Relaxed structures: amorphous Ag10Ga10Se80

A learned potential made each cell by melting and quenching, and DFT then relaxed it at 0 K.

A cell of the glass, with its volume free (Ag10Ga10Se80), relaxed in r2SCAN+rVV10:
100
Lattice="13.8855 0 0 0 13.8855 0 0 0 13.8855" pbc="T T T"
Se 1.998 5.576 0.052
Se 13.8 9.41 0.35
Se 1.273 11.383 0.308
Se 4.424 2.925 0.669
Se 7.682 6.9 0.668
Se 4.163 5.23 0.896
Se 12.936 3.895 1.026
Se 8.142 0.579 1.073
Se 6.432 11.913 1.065
Ga 11.744 0.486 1.195
Se 9.967 2.079 1.262
Ga 9.937 7.086 1.619
Se 1.362 0.758 1.671
Se 0.405 5.582 1.858
Se 5.03 9.275 2.063
Se 11.423 12.215 2.164
Se 13.387 1.981 2.471
Se 2.187 11.51 2.523
Se 6.743 3.853 2.941
Se 10.33 5.097 2.917
Se 9.51 9.12 2.874
Se 2.853 9.319 3.045
Se 2.999 1.595 3.158
Se 7.453 0.464 3.295
Ag 7.212 7.699 3.256
Se 13.192 8.504 3.568
Se 4.217 6.483 4.022
Se 8.687 12.425 4.086
Se 8.386 5.174 4.215
Se 12.662 12.193 4.184
Se 5.188 3.795 4.659
Ga 11.067 8.792 4.702
Ag 1.931 5.784 4.927
Se 3.38 12.525 5.231
Se 12.659 0.373 5.322
Se 2.234 0.832 5.255
Se 12.753 4.156 5.317
Se 9.56 2.526 5.413
Se 5.785 10.533 5.483
Se 0.447 7.955 5.588
Se 6.736 8.293 5.803
Se 5.659 1.677 5.89
Se 1.072 3.593 5.941
Se 7.491 11.995 6.053
Se 4.634 7.324 6.179
Se 11.39 10.728 6.2
Se 10.493 7.048 6.323
Ga 12.783 6.31 6.441
Se 10.591 0.573 6.539
Se 2.153 11.307 6.795
Ga 7.625 2.484 6.976
Ag 10.407 4.172 7.256
Ag 3.726 1.715 7.747
Se 7.592 4.683 7.84
Se 8.158 0.551 8.322
Se 0.479 5.867 8.295
Se 11.191 9.367 8.294
Ag 11.925 1.939 8.355
Se 1.27 0.515 8.454
Ga 3.714 11.151 8.672
Se 3.842 4.176 8.805
Se 5.37 9.377 8.893
Se 4.914 13.268 8.906
Se 0.422 2.721 9.071
Se 12.981 10.795 9.307
Se 9.187 10.013 9.515
Se 11.877 12.854 9.505
Se 11.286 4.559 9.625
Ga 6.116 4.353 9.694
Se 9.585 1.38 10.015
Se 4.236 7.678 10.107
Se 13.33 6.702 10.218
Ga 2.853 13.658 10.162
Se 2.2 11.337 10.56
Se 9.552 5.67 10.758
Se 1.075 8.311 10.831
Ga 10.131 11.851 10.836
Se 2.899 4.435 10.978
Se 5.964 6.42 11.137
Se 6.397 2.503 11.197
Ag 6.256 13.207 11.2
Se 0.181 2.953 11.418
Se 6.748 10.475 11.407
Se 8.851 13.717 11.697
Ag 13.202 9.922 11.759
Se 12.025 1.959 12.002
Ag 7.841 8.071 12.002
Se 10.538 8.302 12.042
Ga 4.215 2.703 12.108
Se 2.828 0.74 12.284
Ag 3.647 10.664 12.59
Se 9.621 4.248 12.721
Se 11.022 10.77 12.822
Se 12.707 13.798 12.987
Ag 2.118 8.161 13.38
Se 7.516 4.663 13.528
Se 4.852 12.929 13.532
Se 7.787 10.548 13.558
Se 11.664 7.165 13.778
Se 4.672 8.595 13.761

A cell of the glass, with its volume free (Ag10Ga10Se80), relaxed in r2SCAN+rVV10:
100
Lattice="13.99 0 0 0 13.99 0 0 0 13.99" pbc="T T T"
Se 11.299 2.704 0.381
Ag 7.116 4.794 0.375
Ga 3.192 6.468 0.652
Ga 5.586 8.841 0.711
Se 2.411 1.404 0.826
Se 9.593 13.517 0.81
Ag 0.016 0.257 1.01
Se 11.384 8.162 1.031
Se 13.899 4.536 1.211
Se 9.15 3.226 1.392
Se 5.428 6.647 1.594
Se 1.059 6.538 1.828
Se 10.469 10.059 2.137
Se 6.566 10.496 2.175
Se 3.691 12.32 2.185
Se 10.975 6.42 2.524
Se 8.585 6.65 2.468
Se 0.901 9.854 2.471
Se 1.477 12.324 2.526
Se 12.097 11.66 2.65
Se 2.974 8.882 2.651
Ga 2.467 2.279 3.037
Se 3.918 4.212 2.957
Se 7.105 0.075 3.188
Se 12.906 1.118 3.322
Se 5.954 2.059 3.606
Se 7.935 5.057 4.048
Se 0.364 2.861 4.067
Se 5.517 10.276 4.293
Se 2.651 5.354 4.62
Ag 4.63 12.716 4.582
Se 3.921 1.227 4.73
Se 9.056 11.604 4.734
Se 12.78 11.393 4.958
Se 13.196 7.827 5.162
Se 8.479 13.807 5.16
Ga 13.297 13.736 5.339
Se 10.878 7.793 5.425
Se 7.469 10.109 5.703
Se 7.579 6.13 6.114
Se 5.452 7.091 6.076
Se 1.47 0.26 6.219
Se 0.036 5.915 6.269
Se 2.307 9.963 6.362
Se 3.978 5.28 6.537
Se 11.551 0.798 6.69
Ga 2.588 12.304 6.964
Se 4.863 12.96 7.16
Ag 10.152 11.231 7.298
Se 10.449 8.687 7.593
Se 6.367 2.461 7.726
Se 8.712 2.646 7.78
Se 11.317 4.971 7.914
Se 13.501 11.16 7.994
Se 0.905 6.958 8.213
Se 3.596 9.3 8.195
Ag 6.12 11.021 8.205
Se 8.253 12.746 8.436
Ag 12.854 8.556 8.601
Se 12.171 0.493 8.923
Se 9.225 4.785 8.904
Se 1.398 12.034 9.201
Se 2.683 3.907 9.332
Se 7.156 8.937 9.349
Se 11.811 12.138 9.353
Se 12.618 3.839 9.59
Ag 9.29 0.898 9.668
Se 5.668 1.412 9.728
Ga 0.653 5.125 9.825
Se 2.25 9.987 10.098
Se 6.225 5.246 10.348
Se 9.223 9.266 10.465
Se 2.33 1.89 10.558
Se 9.039 12.47 10.651
Se 4.914 11.97 10.794
Se 12.677 7.751 11.123
Ga 6.582 3.053 11.249
Se 9.517 6.953 11.188
Ga 5.769 9.73 11.24
Se 4.049 8.055 11.403
Se 8.96 2.57 11.66
Ag 6.865 13.526 11.702
Se 0.382 2.464 11.759
Se 0.674 6.47 11.902
Se 7.39 6.362 12.051
Se 12.655 9.746 12.289
Se 1.481 12.19 12.713
Se 12.784 13.886 12.736
Se 3.052 5.003 12.765
Se 3.729 12.445 12.956
Se 7.261 9.564 13.122
Se 10.983 12.472 13.13
Se 12.241 4.516 13.311
Se 5.363 2.947 13.361
Se 3.332 8.789 13.64
Ga 1.581 3.354 13.692
Ga 8.536 1.511 13.783
Ag 0.645 9.918 13.838
Se 6.25 0.765 13.933
Ag 7.809 11.875 13.983

A cell of the glass, with its volume free (Ag10Ga10Se80), relaxed in r2SCAN+rVV10:
100
Lattice="13.9631 0 0 0 13.9631 0 0 0 13.9631" pbc="T T T"
Ga 9.572 1.433 0.322
Se 10.769 3.534 0.31
Ga 13.177 3.638 0.46
Se 13.514 6.061 0.467
Se 2.684 11.989 0.991
Se 11.024 8.899 1.146
Se 7.152 12.261 1.192
Se 5.532 1.51 1.317
Se 3.033 5.805 1.507
Se 5.306 9.075 1.605
Se 0.101 0.443 1.674
Se 8.306 5.733 1.672
Se 11.523 6.665 1.658
Ga 5.08 11.458 1.941
Se 1.875 7.759 2.063
Se 0.519 2.696 2.222
Ga 7.089 0.212 2.617
Se 9.314 1.092 2.709
Se 2.126 13.559 2.699
Se 4.417 2.884 2.825
Ag 9.334 3.68 2.831
Se 6.522 6.104 3.14
Se 3.585 8.904 3.271
Se 10.076 11.544 3.453
Se 8.111 8.843 3.564
Se 13.248 9.394 3.626
Se 6.068 3.993 4.084
Se 12.005 12.827 4.093
Se 4.416 12.211 4.154
Se 0.321 5.573 4.638
Se 2.629 5.157 4.77
Se 9.857 7.882 4.817
Ga 11.256 9.919 4.798
Se 6.239 13.601 4.826
Se 6.749 9.785 5.249
Ag 4.295 7.113 5.266
Ga 0.134 7.911 5.289
Se 9.686 4.59 5.368
Ag 8.289 12.044 5.491
Se 11.169 0.314 5.648
Se 0.782 1.223 5.562
Se 3.02 1.79 5.975
Se 2.182 8.978 6.064
Se 1.24 11.128 6.306
Se 7.769 1.598 6.704
Se 6.242 7.955 6.687
Se 2.881 3.987 6.826
Se 9.735 2.946 7.004
Ag 8.687 6.79 6.971
Se 11.59 10.725 7.093
Se 5.935 2.963 7.161
Ag 11.476 5.468 7.272
Se 12.761 7.754 7.339
Se 10.18 12.583 7.268
Se 0.385 0.274 7.711
Se 4.789 11.158 8.015
Se 0.742 6.561 8.291
Se 13.271 3.747 8.409
Se 12.498 1.505 8.512
Se 1.273 10.919 8.685
Ag 2.873 1.019 8.764
Se 9.127 5.101 8.984
Se 8.279 9.265 9.089
Se 5.187 2.324 9.354
Se 6.179 6.338 9.546
Ga 6.057 9.966 9.678
Se 13.156 11.75 9.682
Se 3.773 12.564 9.663
Se 2.481 4.788 9.867
Se 9.423 11.088 10.004
Se 9.038 0.6 10.058
Se 4.575 7.975 10.296
Ga 4.835 4.512 10.409
Ga 0.456 7.401 10.528
Se 12.026 7.718 10.685
Se 5.795 13.34 10.702
Ag 12.395 4.143 10.764
Se 8.717 2.697 11.029
Se 11.017 13.914 11.136
Se 8.931 6.185 11.16
Se 1.645 9.379 11.153
Se 1.475 1.87 11.45
Ag 11.154 10.011 11.608
Se 0.052 12.626 11.705
Se 6.109 11.249 11.783
Se 1.537 5.621 11.898
Se 11.15 5.971 12.083
Se 13.26 2.253 12.423
Se 4.798 8.307 12.72
Ag 8.612 11.348 12.661
Se 5.031 4.344 12.768
Se 3.715 13.18 13.043
Se 3.025 1.424 13.143
Se 7.572 2.121 13.094
Ag 7.654 4.916 13.207
Ga 3.676 6.251 13.221
Se 13.108 11.086 13.234
Se 10.39 13.277 13.349
Se 9.441 8.92 13.352
Se 0.941 9.449 13.367

A cell of the glass, with its volume free (Ag10Ga10Se80), relaxed in r2SCAN+rVV10:
100
Lattice="14.0523 0 0 0 14.0523 0 0 0 14.0523" pbc="T T T"
Se 4.424 7.397 0.075
Se 4.49 0.884 0.217
Se 13.206 3.017 0.352
Se 7.482 5.737 0.405
Se 3.724 11.364 0.469
Se 7.422 9.893 0.738
Se 12.588 9.969 0.71
Se 2.246 7.701 0.946
Ag 8.171 3.059 0.984
Ga 2.322 1.629 1.089
Se 11.883 13.568 1.114
Se 13.624 11.865 1.338
Se 12.155 4.88 1.542
Se 2.534 3.958 1.667
Se 8.148 0.679 2.159
Ga 13.203 1.301 2.187
Ag 5.476 6.3 2.197
Ag 0.558 5.448 2.491
Ag 5.525 0.351 2.58
Se 3.906 10.573 2.667
Se 1.275 0.402 2.824
Ag 10.155 12.873 2.91
Se 10.592 3.597 2.982
Se 6.507 4.083 3.011
Ga 7.177 10.386 3.108
Se 5.504 11.996 3.741
Se 9.417 10.572 3.859
Ga 2.919 3.691 4.016
Se 6.299 8.278 3.955
Se 12.288 2.414 4.099
Se 8.554 1.843 4.187
Se 3.594 6.062 4.215
Se 0.488 7.351 4.263
Se 12.213 7.897 4.312
Se 1.751 11.694 4.55
Se 4.631 2.024 4.571
Se 8.207 7.131 4.84
Se 12.204 11.85 5.051
Ga 6.864 4.98 5.185
Se 9.998 0.338 5.297
Se 1.175 3.41 5.673
Se 3.289 0.545 5.865
Se 2.655 9.989 5.897
Ga 0.292 5.628 6.013
Ga 12.228 9.626 6.003
Se 0.134 12.668 5.991
Ga 8.744 11.048 6.135
Se 4.868 5.908 6.264
Se 11.987 5.672 6.504
Se 7.848 3.562 6.827
Se 8.482 13.306 6.78
Ga 8.251 8.136 7.128
Se 6.744 10.007 7.077
Ag 3.205 4.125 7.345
Se 10.233 9.596 7.444
Se 3.803 11.23 7.597
Se 13.963 9.59 7.699
Se 10.893 2.338 7.77
Se 12.59 0.684 7.892
Se 1.764 6.455 7.867
Se 3.453 1.56 7.996
Se 12.053 4.285 8.45
Se 5.721 1.226 8.471
Se 6.906 4.922 8.515
Se 8.479 6.597 8.921
Se 12.672 8.238 9.094
Se 2.297 11.8 9.207
Se 11.548 13.051 9.195
Ag 7.432 11.333 9.255
Se 0.266 6.603 9.657
Se 5.716 13.39 9.958
Se 0.135 2.536 10.128
Se 8.786 1.212 10.163
Se 4.225 8.749 10.215
Se 2.228 9.774 10.63
Se 9.591 10.97 10.63
Se 8.862 3.394 10.983
Se 11.33 6.162 11.034
Se 3.716 5.102 11.221
Se 5.816 10.077 11.376
Se 12.193 13.387 11.439
Se 1.918 1.816 11.462
Se 5.097 3.218 11.546
Ag 13.315 4.634 11.452
Se 6.988 0.47 11.586
Se 8.678 8.472 11.89
Se 14.05 11.868 11.898
Ag 12.241 2.012 11.953
Se 7.141 6.55 12.314
Se 13.006 9.885 12.253
Se 1.7 4.794 12.568
Se 9.664 12.12 12.707
Se 10.649 7.543 12.843
Se 9.931 2.816 13.005
Se 1.087 7.047 13.047
Se 0.886 0.822 13.319
Se 7.537 12.056 13.639
Ga 5.208 9.68 13.705
Se 5.499 3.02 13.872
Ag 10.029 5.248 14.01

A cell of the glass, with its volume free (Ag10Ga10Se80), relaxed in r2SCAN+rVV10:
100
Lattice="13.9834 0 0 0 13.9834 0 0 0 13.9834" pbc="T T T"
Se 7.039 2.66 0.224
Se 0.058 2.866 0.182
Se 9.543 7.216 0.304
Se 7.486 10.279 0.315
Se 13.815 10.98 0.358
Se 12.598 13.178 0.477
Se 3.713 12.113 0.616
Ga 5.354 13.927 0.828
Se 10.611 4.269 1.208
Se 4.172 5.539 1.58
Se 10.66 1.888 1.709
Se 4.405 1.965 1.738
Ag 4.682 8.149 1.664
Se 2.247 9.033 1.845
Se 12.648 9.586 1.841
Se 10.79 12.563 1.82
Ag 0.039 0.863 1.937
Ga 8.297 1.287 1.944
Se 7.34 13.046 1.94
Se 12.412 5.254 2.426
Se 1.992 5.382 2.409
Ga 9.39 7.222 2.708
Se 7.761 5.435 2.891
Se 1.234 12.848 3.137
Se 5.305 10.128 3.288
Ag 3.841 12.304 3.276
Se 1.64 7.568 3.497
Se 11.577 7.086 3.722
Se 8.731 9.34 3.736
Ag 5.314 6.16 3.758
Ga 5.256 1.984 3.953
Se 13.631 2.598 3.966
Se 11.581 12.459 4.049
Se 7.639 1.771 4.24
Ga 8.256 4.053 4.77
Se 4.198 0.14 5.083
Se 10.433 0.142 5.202
Se 1.356 1.731 5.345
Se 4.6 3.971 5.254
Se 4.358 9.37 5.273
Se 0.813 13.404 5.333
Ga 11.786 2.115 5.516
Se 10.084 8.938 5.585
Se 10.446 4.151 5.733
Se 5.537 7.515 5.914
Se 7.412 11.81 5.94
Se 13.473 10.142 6.111
Se 1.087 5.586 6.212
Se 6.576 4.325 6.558
Se 8.645 7.265 6.608
Ga 5.528 13.086 6.725
Se 13.069 6.192 7.292
Se 12.293 11.639 7.517
Se 13.097 2.285 7.616
Se 3.774 11.634 7.628
Ga 13.731 8.444 7.812
Se 2.263 8.485 7.826
Se 2.667 5.878 7.906
Se 7.911 10.76 7.927
Se 8.465 0.358 7.969
Ag 9.389 3.723 8.011
Se 3.099 3.285 8.187
Se 9.796 6.605 8.501
Se 0.987 0.112 8.61
Se 6.161 0.505 8.606
Ag 5.514 3.206 9.022
Se 9.226 12.543 9.139
Se 3.134 13.282 9.234
Se 11.391 2.174 9.314
Ag 5.492 10.485 9.286
Se 13.629 12.253 9.319
Se 6.596 8.036 9.614
Se 12.487 9.102 9.754
Se 7.905 3.034 9.951
Se 5.451 5.817 10.002
Se 3.264 8.804 10.044
Se 1.817 3.167 10.182
Se 8.825 8.081 10.213
Se 12.689 6.921 10.707
Se 12.123 3.524 11.057
Se 5.788 12.251 11.332
Se 3.539 2.063 11.42
Se 1.825 10.031 11.418
Se 8.42 4.677 11.555
Se 2.174 5.879 11.718
Ag 3.06 12.314 11.754
Se 13.785 1.925 12.068
Se 4.404 5.342 12.085
Se 8.593 10.816 12.252
Se 10.912 10.685 12.598
Se 6.311 0.72 12.717
Se 2.342 0.616 12.766
Se 4.536 8.678 12.828
Se 13.084 7.244 13.01
Se 9.161 3.042 13.05
Ga 5.244 10.927 13.176
Ag 1.558 8.232 13.407
Se 6.723 7.964 13.792
Ag 0.992 5.332 13.979
Ga 11.324 8.754 13.978

A cell of the glass, with its volume free (Ag10Ga10Se80), relaxed in r2SCAN+rVV10:
100
Lattice="13.9858 0 0 0 13.9858 0 0 0 13.9858" pbc="T T T"
Se 0.096 5.199 0.035
Se 4.729 13.052 0.144
Se 9.784 9.52 0.243
Se 6.788 5.558 0.523
Ga 5.824 3.333 0.606
Se 13.152 8.102 0.96
Se 6.166 9.242 1.013
Se 2.583 13.612 1.05
Ag 11.018 1.398 1.231
Se 10.572 4.087 1.331
Se 2.665 5.761 1.496
Ga 3.941 9.982 1.586
Se 12.371 12.168 1.645
Se 13.7 1.696 1.714
Se 11.737 9.789 1.809
Ga 12.993 4.072 1.867
Se 2.287 11.635 2.288
Ag 1.048 8.391 2.712
Se 9.131 0.398 2.853
Se 4.874 3.268 2.855
Se 4.557 5.588 2.941
Se 9.279 11.374 3.188
Se 5.451 13.882 3.302
Se 9.781 4.825 3.443
Se 8.068 2.364 3.478
Se 3.487 8.696 3.54
Se 5.33 11.607 3.674
Se 11.43 6.466 3.874
Se 13.324 5.049 4.046
Se 7.511 10.875 4.532
Se 11.927 1.932 4.634
Se 10.677 13.88 4.605
Se 12.395 10.422 5.083
Ag 2.708 10.697 5.104
Se 0.538 13.471 5.136
Se 8.162 7.731 5.178
Se 0.334 9.146 5.23
Se 2.035 3.78 5.263
Se 5.059 0.697 5.48
Se 2.482 6.092 5.496
Ga 7.039 2.025 5.678
Se 6.513 4.404 5.756
Se 6.021 7.709 6.192
Se 12.772 12.398 6.334
Se 7.72 13.023 6.473
Ag 4.231 3.482 6.61
Se 1.86 0.158 6.885
Se 12.197 2.056 6.958
Se 11.361 6.178 7.092
Ga 9.011 6.735 7.148
Se 5.662 9.848 7.109
Ag 0.49 3.198 7.28
Se 3.165 12.158 7.279
Se 1.308 6.882 7.357
Se 9.394 11.595 7.362
Ag 9.863 2.904 7.668
Se 7.888 1.177 7.758
Se 7.792 4.698 7.76
Ga 7.639 10.349 8.428
Se 1.692 10.822 8.617
Se 4.021 2.595 8.996
Se 3.005 6.427 8.968
Se 8.615 8.204 9.24
Se 11.814 9.556 9.153
Se 11.295 5.94 9.446
Se 1.757 2.945 9.6
Se 11.258 13.254 9.55
Se 13.94 8.831 9.931
Se 6.519 11.92 9.887
Se 13.3 0.25 10.195
Se 10.612 3.749 10.171
Se 6.563 7.44 10.199
Se 1.978 5.146 10.624
Se 3.262 13.666 10.594
Ag 13.636 6.379 10.681
Se 7.246 5.259 10.8
Ga 2.01 11.582 10.908
Se 10.916 10.717 10.966
Se 9.917 0.388 11.149
Ag 5.028 3.935 11.056
Se 12.532 2.914 11.412
Ga 7.853 13.141 11.391
Se 3.259 9.353 11.451
Se 6.698 1.384 11.67
Ag 4.658 11.533 11.842
Se 10.56 8.596 12.299
Ga 4.39 0.782 12.397
Ag 13.399 8.905 12.491
Se 12.221 5.086 12.6
Ga 13.382 13.576 12.56
Se 0.548 11.495 12.768
Se 8.412 5.238 12.88
Se 6.806 10.18 12.971
Se 3.833 2.973 13.213
Se 0.46 1.628 13.435
Se 3.455 6.743 13.555
Se 2.46 8.969 13.662
Se 7.594 12.335 13.676
Se 11.265 13.131 13.71
Se 7.544 1.727 13.88
